Relaxed structures: Fm-3m YSb(100) on Fm-3m Co2FeAl(100)

4 cells of YSb(100) on 5 of Co2FeAl(100), with [01-1] along [01-3]; the film is strained by +1.9% and +1.9% in the plane and −0.3% along its normal. The learned potential PET-MAD placed the film on the substrate, for up to three pairs of terminations. DFT then relaxed up to 6 Å on each side of the interface, with the rest of the substrate held and the rest of the film rigid, and the same atoms of each slab alone.

The strained slab of Fm-3m YSb(100) alone (16 Sb and 16 Y atoms), relaxed in r2SCAN+rVV10:
32
Lattice="3.9907 7.9814 0 -7.9814 3.9907 0 0 0 23.04" pbc="T T F"
Sb -2.395 1.232 6.796
Sb -6.385 3.227 6.796
Sb -0.399 5.223 6.796
Sb -4.39 7.218 6.796
Y 0.598 2.229 7.023
Y -3.392 4.225 7.023
Y 2.594 6.22 7.023
Y -1.396 8.215 7.023
Y -2.392 1.229 9.934
Y -6.383 3.225 9.934
Y -0.397 5.22 9.934
Y -4.388 7.215 9.934
Sb 0.6 2.227 10.02
Sb -3.39 4.223 10.02
Sb 2.596 6.218 10.02
Sb -1.395 8.213 10.02
Sb -2.392 1.227 13.026
Sb -6.383 3.222 13.026
Sb -0.397 5.218 13.026
Sb -4.388 7.213 13.026
Y 0.604 2.222 13.097
Y -3.386 4.218 13.097
Y 2.6 6.213 13.097
Y -1.391 8.208 13.097
Y -2.395 1.224 16.002
Y -6.386 3.22 16.002
Y -0.399 5.215 16.002
Y -4.39 7.21 16.002
Sb 0.599 2.223 16.233
Sb -3.392 4.218 16.233
Sb 2.594 6.213 16.233
Sb -1.396 8.209 16.233

The interface (25 Al, 50 Co, 25 Fe, 16 Sb and 16 Y atoms), relaxed in r2SCAN+rVV10:
132
Lattice="3.9907 7.9814 0 -7.9814 3.9907 0 0 0 38.4" pbc="T T F"
Co -3.991 1.995 6.97
Co 0 1.995 6.97
Co -5.986 3.991 6.97
Co -1.995 3.991 6.97
Co 1.995 3.991 6.97
Co -3.991 5.986 6.97
Co 0 5.986 6.97
Co -1.995 7.981 6.97
Co 1.995 7.981 6.97
Co -3.991 9.977 6.97
Fe 0 0 8.381
Al -1.995 1.995 8.381
Fe -3.991 3.991 8.381
Fe 0 3.991 8.381
Al -5.986 5.986 8.381
Al -1.995 5.986 8.381
Al 1.995 5.986 8.381
Fe -3.991 7.981 8.381
Fe 0 7.981 8.381
Al -1.995 9.977 8.381
Co -3.991 1.995 9.792
Co 0 1.995 9.792
Co -5.986 3.991 9.792
Co -1.995 3.991 9.792
Co 1.995 3.991 9.792
Co -3.991 5.986 9.792
Co 0 5.986 9.792
Co -1.995 7.981 9.792
Co 1.995 7.981 9.792
Co -3.991 9.977 9.792
Al 0 0 11.202
Fe -1.995 1.995 11.202
Al -3.991 3.991 11.202
Al 0 3.991 11.202
Fe -5.986 5.986 11.202
Fe -1.995 5.986 11.202
Fe 1.995 5.986 11.202
Al -3.991 7.981 11.202
Al 0 7.981 11.202
Fe -1.995 9.977 11.202
Co -3.991 1.995 12.613
Co 0 1.995 12.613
Co -5.986 3.991 12.613
Co -1.995 3.991 12.613
Co 1.995 3.991 12.613
Co -3.991 5.986 12.613
Co 0 5.986 12.613
Co -1.995 7.981 12.613
Co 1.995 7.981 12.613
Co -3.991 9.977 12.613
Fe 0 0 14.024
Al -1.995 1.995 14.024
Fe -3.991 3.991 14.024
Fe 0 3.991 14.024
Al -5.986 5.986 14.024
Al -1.995 5.986 14.024
Al 1.995 5.986 14.024
Fe -3.991 7.981 14.024
Fe 0 7.981 14.024
Al -1.995 9.977 14.024
Co -3.989 1.995 15.447
Co 0 1.995 15.445
Co -5.984 3.996 15.44
Co -1.998 3.985 15.439
Co -3.992 5.986 15.448
Co -0.003 5.989 15.443
Co -1.995 7.982 15.442
Co -3.988 9.974 15.442
Co 1.995 3.994 15.45
Co 1.996 7.978 15.451
Fe -1.996 1.986 16.846
Al -3.992 3.991 16.834
Al 0 3.991 16.833
Fe -5.983 5.994 16.846
Fe -1.999 5.983 16.83
Fe 1.995 5.987 16.84
Al -3.999 7.971 16.845
Al 0.01 7.991 16.845
Al 3.99 7.981 16.835
Fe -1.991 9.98 16.828
Co -3.976 1.995 18.345
Co 0.002 1.994 18.284
Co -5.959 4.007 18.269
Co -2.024 3.978 18.265
Co 1.998 3.995 18.345
Co 0.019 5.998 18.27
Co -1.994 7.981 18.265
Co -4.01 9.967 18.266
Co -4.003 5.986 18.354
Co 1.994 7.975 18.356
Fe -7.939 3.998 19.589
Fe -0.037 3.99 19.574
Al -1.952 5.979 19.621
Fe -3.965 8.019 19.645
Al -2.037 9.985 19.61
Al -1.956 1.997 19.717
Fe -3.987 3.984 19.663
Al -6.023 5.992 19.723
Al 1.997 5.98 19.737
Fe -0.03 7.95 19.654
Sb -3.942 9.05 22.245
Sb -1.958 3.11 22.255
Sb -6.127 4.937 22.273
Sb -0.15 6.978 22.262
Y 1.107 4.029 22.401
Y 2.781 8.005 22.394
Y -3.2 6.029 22.465
Y -0.89 9.998 22.473
Y -2.03 3.018 25.415
Sb 0.944 4.026 25.438
Y -6.051 5.024 25.417
Y -0.053 7.011 25.405
Sb 2.946 8.007 25.435
Y -4.038 9.013 25.404
Sb -3.042 6.007 25.46
Sb -1.05 10.017 25.464
Sb -2.045 3.025 28.467
Y 0.951 4.02 28.538
Sb -6.036 5.021 28.467
Y -3.039 6.016 28.538
Sb -0.05 7.016 28.467
Y 2.947 8.011 28.538
Sb -4.041 9.011 28.467
Y -1.044 10.006 28.538
Y -2.048 3.022 31.444
Y -6.039 5.018 31.444
Y -0.052 7.013 31.444
Y -4.043 9.008 31.444
Sb 0.946 4.021 31.675
Sb -3.045 6.016 31.675
Sb 2.941 8.011 31.675
Sb -1.049 10.007 31.675
